Relaxed surfaces of Ir3Pt19Cu2Si12 (P-42m)

Miller indices refer to the conventional cell with roughly a = 5.7 Å, c = 17.1 Å. A slab's termination, or an adsorbate's site, needn't be the most stable one. Unless it was free, the lattice is the bulk crystal's, which may come from another functional.

A (113) slab (6 Cu, 9 Ir, 57 Pt and 36 Si atoms), relaxed in RPBE with the first 60 atoms held:
108
Lattice="8.0892 0 0 4.0446 21.1599 0 0 0 22.642" pbc="T T F"
Pt 8.089 2.482 6.056
Pt 4.045 9.576 6.091
Pt 6.075 13.108 6.117
Pt 10.104 13.108 6.117
Pt 8.089 16.562 6.08
Pt 2.113 5.989 6.159
Pt 5.976 5.989 6.159
Pt 8.089 9.533 6.193
Pt 5.986 20.101 6.168
Pt 10.192 20.101 6.168
Pt 4.045 2.594 6.271
Pt 4.045 16.726 6.256
Si 8.089 0.198 6.735
Si 1.946 3.676 6.717
Si 6.143 3.676 6.717
Si 8.089 7.131 6.734
Si 4.045 7.271 6.722
Si 2.06 10.769 6.731
Si 6.029 10.769 6.731
Si 4.045 14.243 6.736
Si 8.089 14.252 6.748
Si 6.152 17.787 6.717
Si 10.027 17.787 6.717
Si 4.045 0.097 6.754
Pt 2.019 1.32 7.627
Pt 6.07 1.32 7.627
Ir 8.089 4.847 7.606
Pt 2.03 8.369 7.625
Pt 6.059 8.369 7.625
Ir 4.045 11.92 7.621
Pt 8.089 11.913 7.629
Pt 6.065 15.444 7.637
Pt 10.113 15.444 7.637
Ir 8.089 18.955 7.615
Cu 4.045 4.868 7.655
Cu 4.045 18.982 7.661
Pt 4.045 7.148 9.224
Pt 4.045 0.143 9.258
Pt 8.089 0.143 9.258
Pt 2.022 3.667 9.256
Pt 6.067 3.667 9.256
Pt 8.089 7.195 9.256
Pt 6.067 10.723 9.258
Pt 10.112 10.723 9.258
Pt 4.045 14.251 9.259
Pt 8.089 14.298 9.292
Pt 6.067 17.779 9.26
Pt 10.112 17.779 9.26
Si 8.089 4.845 10.032
Si 8.089 18.956 10.049
Si 2.051 1.346 10.1
Si 6.038 1.346 10.1
Si 4.045 4.799 10.097
Si 1.994 8.396 10.097
Si 6.095 8.396 10.097
Si 4.045 11.907 10.052
Si 8.089 11.874 10.098
Si 6.027 15.464 10.108
Si 10.151 15.464 10.108
Si 4.045 18.924 10.096
Ir 4.045 2.499 10.901
Pt 2.02 6.016 10.92
Pt 6.07 6.017 10.92
Ir 8.089 9.54 10.908
Pt 4.044 9.565 10.946
Pt 6.068 13.089 10.926
Pt 10.111 13.089 10.926
Ir 4.045 16.609 10.908
Pt 6.07 20.137 10.919
Pt 10.109 20.137 10.919
Cu 8.09 2.476 10.997
Cu 8.089 16.602 11.015
Pt 8.089 4.793 12.497
Pt 4.046 4.887 12.537
Pt 2.039 8.344 12.542
Pt 6.051 8.344 12.542
Pt 8.089 11.877 12.53
Pt 4.045 18.97 12.525
Pt 2.016 1.309 12.557
Pt 6.075 1.31 12.556
Pt 4.045 11.964 12.6
Pt 6.077 15.415 12.568
Pt 10.103 15.415 12.569
Pt 8.089 18.968 12.555
Si 4.045 2.563 13.324
Si 4.045 16.657 13.336
Si 8.089 9.51 13.372
Si 2.05 6.039 13.505
Si 6.04 6.039 13.504
Si 4.045 9.5 13.517
Si 6.139 13.053 13.455
Si 10.038 13.054 13.451
Si 6.003 20.127 13.452
Si 10.176 20.127 13.455
Si 8.09 2.445 13.628
Si 8.09 16.546 13.651
Cu 4.046 0.153 13.768
Cu 4.045 14.27 13.8
Pt 2.017 3.679 14.029
Pt 6.073 3.679 14.03
Pt 6.067 10.697 14.036
Pt 10.111 10.697 14.036
Pt 6.073 17.778 14.034
Pt 10.105 17.779 14.034
Ir 8.089 0.137 14.098
Ir 4.044 7.194 14.118
Pt 8.09 7.171 14.057
Ir 8.088 14.227 14.098

A (113) slab (6 Cu, 9 Ir, 57 Pt and 36 Si atoms), relaxed in RPBE with the first 60 atoms held:
108
Lattice="8.0892 0 0 4.0446 21.1599 0 0 0 22.642" pbc="T T F"
Ir 8.089 0.15 6.05
Ir 4.045 7.206 6.032
Pt 2.016 3.69 6.12
Pt 6.074 3.69 6.12
Pt 8.089 7.182 6.094
Pt 6.066 10.71 6.108
Pt 10.112 10.71 6.108
Ir 8.089 14.242 6.052
Pt 6.074 17.788 6.112
Pt 10.104 17.788 6.112
Cu 4.045 0.162 6.386
Cu 4.045 14.28 6.355
Si 8.089 2.457 6.539
Si 8.089 16.559 6.517
Si 2.051 6.051 6.645
Si 6.038 6.051 6.645
Si 4.045 9.513 6.637
Si 6.14 13.065 6.696
Si 10.039 13.065 6.696
Si 6.002 20.137 6.692
Si 10.176 20.137 6.692
Si 4.045 2.573 6.816
Si 8.089 9.524 6.768
Si 4.045 16.667 6.803
Pt 2.009 1.321 7.592
Pt 6.08 1.321 7.592
Pt 4.045 4.898 7.61
Pt 2.04 8.36 7.603
Pt 6.049 8.36 7.603
Pt 8.089 11.892 7.612
Pt 4.045 11.969 7.551
Pt 6.082 15.426 7.583
Pt 10.097 15.426 7.583
Pt 4.045 18.982 7.617
Pt 8.089 18.972 7.595
Pt 8.089 4.802 7.654
Ir 4.045 2.504 9.232
Cu 8.089 2.507 9.23
Pt 2.022 6.035 9.229
Pt 6.067 6.035 9.229
Pt 4.045 9.563 9.228
Ir 8.089 9.563 9.228
Pt 6.067 13.092 9.226
Pt 10.112 13.092 9.226
Ir 4.045 16.622 9.224
Cu 8.089 16.62 9.225
Pt 6.067 20.143 9.228
Pt 10.112 20.143 9.228
Si 2.051 1.346 10.042
Si 6.038 1.346 10.042
Si 4.045 4.799 10.045
Si 1.994 8.396 10.045
Si 6.095 8.396 10.045
Si 8.089 11.874 10.044
Si 6.027 15.464 10.034
Si 10.151 15.464 10.034
Si 4.045 18.924 10.046
Si 8.089 4.845 10.11
Si 4.045 11.907 10.09
Si 8.089 18.956 10.093
Pt 8.089 14.313 10.841
Pt 4.045 0.146 10.896
Pt 8.089 0.159 10.866
Pt 2.018 3.676 10.907
Pt 6.071 3.676 10.907
Pt 4.045 7.154 10.9
Pt 8.089 7.197 10.904
Pt 6.063 10.734 10.903
Pt 10.115 10.734 10.903
Pt 4.045 14.262 10.897
Pt 6.069 17.796 10.895
Pt 10.11 17.796 10.895
Pt 2.018 1.326 12.517
Pt 6.071 1.326 12.517
Cu 4.045 4.876 12.489
Ir 8.089 4.854 12.547
Pt 2.033 8.375 12.518
Pt 6.057 8.375 12.518
Ir 4.045 11.93 12.529
Pt 8.089 11.925 12.516
Pt 6.068 15.454 12.507
Pt 10.111 15.454 12.507
Cu 4.045 18.994 12.481
Ir 8.089 18.963 12.536
Si 4.045 0.102 13.396
Si 8.089 0.205 13.398
Si 1.945 3.683 13.439
Si 6.144 3.683 13.439
Si 8.089 7.136 13.419
Si 4.045 7.278 13.411
Si 2.061 10.778 13.423
Si 6.029 10.778 13.423
Si 4.045 14.252 13.415
Si 8.089 14.261 13.391
Si 6.152 17.795 13.434
Si 10.026 17.795 13.434
Pt 4.045 2.598 13.877
Pt 8.089 9.54 13.949
Pt 4.045 16.734 13.89
Pt 2.116 5.996 13.988
Pt 5.973 5.996 13.988
Pt 6.075 13.119 14.03
Pt 10.103 13.119 14.03
Pt 5.983 20.109 13.979
Pt 10.195 20.109 13.979
Pt 8.089 2.485 14.092
Pt 4.045 9.583 14.054
Pt 8.089 16.569 14.07

A (113) slab with C added as an adsorbate (1 C, 6 Cu, 9 Ir, 57 Pt and 36 Si atoms), relaxed in RPBE with the first 60 atoms held:
109
Lattice="8.0892 0 0 4.0446 21.1599 0 0 0 22.642" pbc="T T F"
Pt 8.089 2.482 6.056
Pt 4.045 9.576 6.091
Pt 6.075 13.108 6.117
Pt 10.104 13.108 6.117
Pt 8.089 16.562 6.08
Pt 2.113 5.989 6.159
Pt 5.976 5.989 6.159
Pt 8.089 9.533 6.193
Pt 5.986 20.101 6.168
Pt 10.192 20.101 6.168
Pt 4.045 2.594 6.271
Pt 4.045 16.726 6.256
Si 8.089 0.198 6.735
Si 1.946 3.676 6.717
Si 6.143 3.676 6.717
Si 8.089 7.131 6.734
Si 4.045 7.271 6.722
Si 2.06 10.769 6.731
Si 6.029 10.769 6.731
Si 4.045 14.243 6.736
Si 8.089 14.252 6.748
Si 6.152 17.787 6.717
Si 10.027 17.787 6.717
Si 4.045 0.097 6.754
Pt 2.019 1.32 7.627
Pt 6.07 1.32 7.627
Ir 8.089 4.847 7.606
Pt 2.03 8.369 7.625
Pt 6.059 8.369 7.625
Ir 4.045 11.92 7.621
Pt 8.089 11.913 7.629
Pt 6.065 15.444 7.637
Pt 10.113 15.444 7.637
Ir 8.089 18.955 7.615
Cu 4.045 4.868 7.655
Cu 4.045 18.982 7.661
Pt 4.045 7.148 9.224
Pt 4.045 0.143 9.258
Pt 8.089 0.143 9.258
Pt 2.022 3.667 9.256
Pt 6.067 3.667 9.256
Pt 8.089 7.195 9.256
Pt 6.067 10.723 9.258
Pt 10.112 10.723 9.258
Pt 4.045 14.251 9.259
Pt 8.089 14.298 9.292
Pt 6.067 17.779 9.26
Pt 10.112 17.779 9.26
Si 8.089 4.845 10.032
Si 8.089 18.956 10.049
Si 2.051 1.346 10.1
Si 6.038 1.346 10.1
Si 4.045 4.799 10.097
Si 1.994 8.396 10.097
Si 6.095 8.396 10.097
Si 4.045 11.907 10.052
Si 8.089 11.874 10.098
Si 6.027 15.464 10.108
Si 10.151 15.464 10.108
Si 4.045 18.924 10.096
Ir 4.044 2.499 10.898
Pt 2.019 6.012 10.917
Pt 6.07 6.012 10.917
Ir 8.089 9.548 10.919
Pt 4.044 9.551 10.944
Pt 6.075 13.092 10.924
Pt 10.103 13.092 10.923
Ir 4.045 16.605 10.919
Pt 6.067 20.142 10.913
Pt 10.112 20.141 10.913
Cu 8.089 2.479 10.99
Cu 8.089 16.589 11.004
Pt 8.088 4.785 12.497
Pt 4.045 4.882 12.534
Pt 2.034 8.328 12.539
Pt 6.055 8.327 12.539
Pt 4.045 18.982 12.518
Pt 8.089 19.003 12.547
Pt 2.017 1.316 12.555
Pt 6.073 1.316 12.554
Pt 4.044 11.935 12.568
Pt 8.09 11.9 12.56
Pt 6.082 15.406 12.597
Pt 10.097 15.406 12.597
Si 4.045 2.565 13.321
Si 4.045 16.669 13.348
Si 8.089 9.492 13.378
Si 6.091 13.016 13.416
Si 10.088 13.017 13.415
Si 2.05 6.029 13.505
Si 6.039 6.029 13.504
Si 4.045 9.473 13.509
Si 8.09 16.633 13.516
Si 6.001 20.146 13.451
Si 10.178 20.146 13.451
Si 8.089 2.449 13.617
Cu 4.045 0.172 13.784
Cu 4.045 14.258 13.764
Pt 2.019 3.677 14.035
Pt 6.069 3.676 14.036
Pt 6.061 10.679 14.018
Pt 10.116 10.679 14.02
Pt 6.066 17.805 14.029
Pt 10.112 17.806 14.028
Ir 8.089 0.146 14.099
Ir 4.044 7.179 14.118
Pt 8.089 7.157 14.059
Ir 8.089 14.243 14.17
C 8.091 14.225 15.88

A (113) slab with C added as an adsorbate (1 C, 6 Cu, 9 Ir, 57 Pt and 36 Si atoms), relaxed in RPBE with the first 60 atoms held:
109
Lattice="8.0892 0 0 4.0446 21.1599 0 0 0 22.642" pbc="T T F"
Pt 8.089 2.482 6.056
Pt 4.045 9.576 6.091
Pt 6.075 13.108 6.117
Pt 10.104 13.108 6.117
Pt 8.089 16.562 6.08
Pt 2.113 5.989 6.159
Pt 5.976 5.989 6.159
Pt 8.089 9.533 6.193
Pt 5.986 20.101 6.168
Pt 10.192 20.101 6.168
Pt 4.045 2.594 6.271
Pt 4.045 16.726 6.256
Si 8.089 0.198 6.735
Si 1.946 3.676 6.717
Si 6.143 3.676 6.717
Si 8.089 7.131 6.734
Si 4.045 7.271 6.722
Si 2.06 10.769 6.731
Si 6.029 10.769 6.731
Si 4.045 14.243 6.736
Si 8.089 14.252 6.748
Si 6.152 17.787 6.717
Si 10.027 17.787 6.717
Si 4.045 0.097 6.754
Pt 2.019 1.32 7.627
Pt 6.07 1.32 7.627
Ir 8.089 4.847 7.606
Pt 2.03 8.369 7.625
Pt 6.059 8.369 7.625
Ir 4.045 11.92 7.621
Pt 8.089 11.913 7.629
Pt 6.065 15.444 7.637
Pt 10.113 15.444 7.637
Ir 8.089 18.955 7.615
Cu 4.045 4.868 7.655
Cu 4.045 18.982 7.661
Pt 4.045 7.148 9.224
Pt 4.045 0.143 9.258
Pt 8.089 0.143 9.258
Pt 2.022 3.667 9.256
Pt 6.067 3.667 9.256
Pt 8.089 7.195 9.256
Pt 6.067 10.723 9.258
Pt 10.112 10.723 9.258
Pt 4.045 14.251 9.259
Pt 8.089 14.298 9.292
Pt 6.067 17.779 9.26
Pt 10.112 17.779 9.26
Si 8.089 4.845 10.032
Si 8.089 18.956 10.049
Si 2.051 1.346 10.1
Si 6.038 1.346 10.1
Si 4.045 4.799 10.097
Si 1.994 8.396 10.097
Si 6.095 8.396 10.097
Si 4.045 11.907 10.052
Si 8.089 11.874 10.098
Si 6.027 15.464 10.108
Si 10.151 15.464 10.108
Si 4.045 18.924 10.096
Ir 4.044 2.497 10.899
Pt 2.019 6.015 10.918
Pt 6.069 6.015 10.918
Ir 8.089 9.541 10.909
Pt 4.044 9.556 10.945
Pt 6.072 13.084 10.918
Pt 10.107 13.085 10.917
Ir 4.045 16.61 10.91
Pt 6.06 20.141 10.907
Pt 10.118 20.141 10.906
Cu 8.089 2.477 10.994
Cu 8.089 16.608 11.016
Pt 8.088 4.787 12.496
Pt 4.045 4.881 12.535
Pt 2.035 8.339 12.54
Pt 6.053 8.339 12.54
Pt 8.09 11.908 12.541
Pt 6.101 15.405 12.541
Pt 10.077 15.407 12.541
Pt 4.044 18.946 12.525
Pt 8.089 18.996 12.516
Pt 2.015 1.309 12.554
Pt 6.073 1.309 12.553
Pt 4.044 11.952 12.57
Si 4.044 2.558 13.323
Si 4.045 16.627 13.338
Si 8.089 9.515 13.365
Si 6.128 13.054 13.437
Si 10.051 13.055 13.437
Si 6.002 20.123 13.435
Si 10.175 20.123 13.435
Si 2.049 6.034 13.502
Si 6.04 6.033 13.504
Si 4.044 9.487 13.509
Si 8.089 2.439 13.624
Cu 4.044 14.26 13.743
Cu 4.044 0.157 13.775
Pt 2.017 3.673 14.029
Pt 6.071 3.673 14.03
Pt 8.089 7.17 14.049
Pt 6.062 10.702 14.015
Pt 10.115 10.702 14.017
Pt 6.095 17.777 14.013
Pt 10.081 17.776 14.015
Ir 8.088 0.127 14.088
Ir 4.044 7.184 14.113
Ir 8.089 14.349 14.112
Si 8.088 16.806 14.749
C 8.09 15.168 15.71
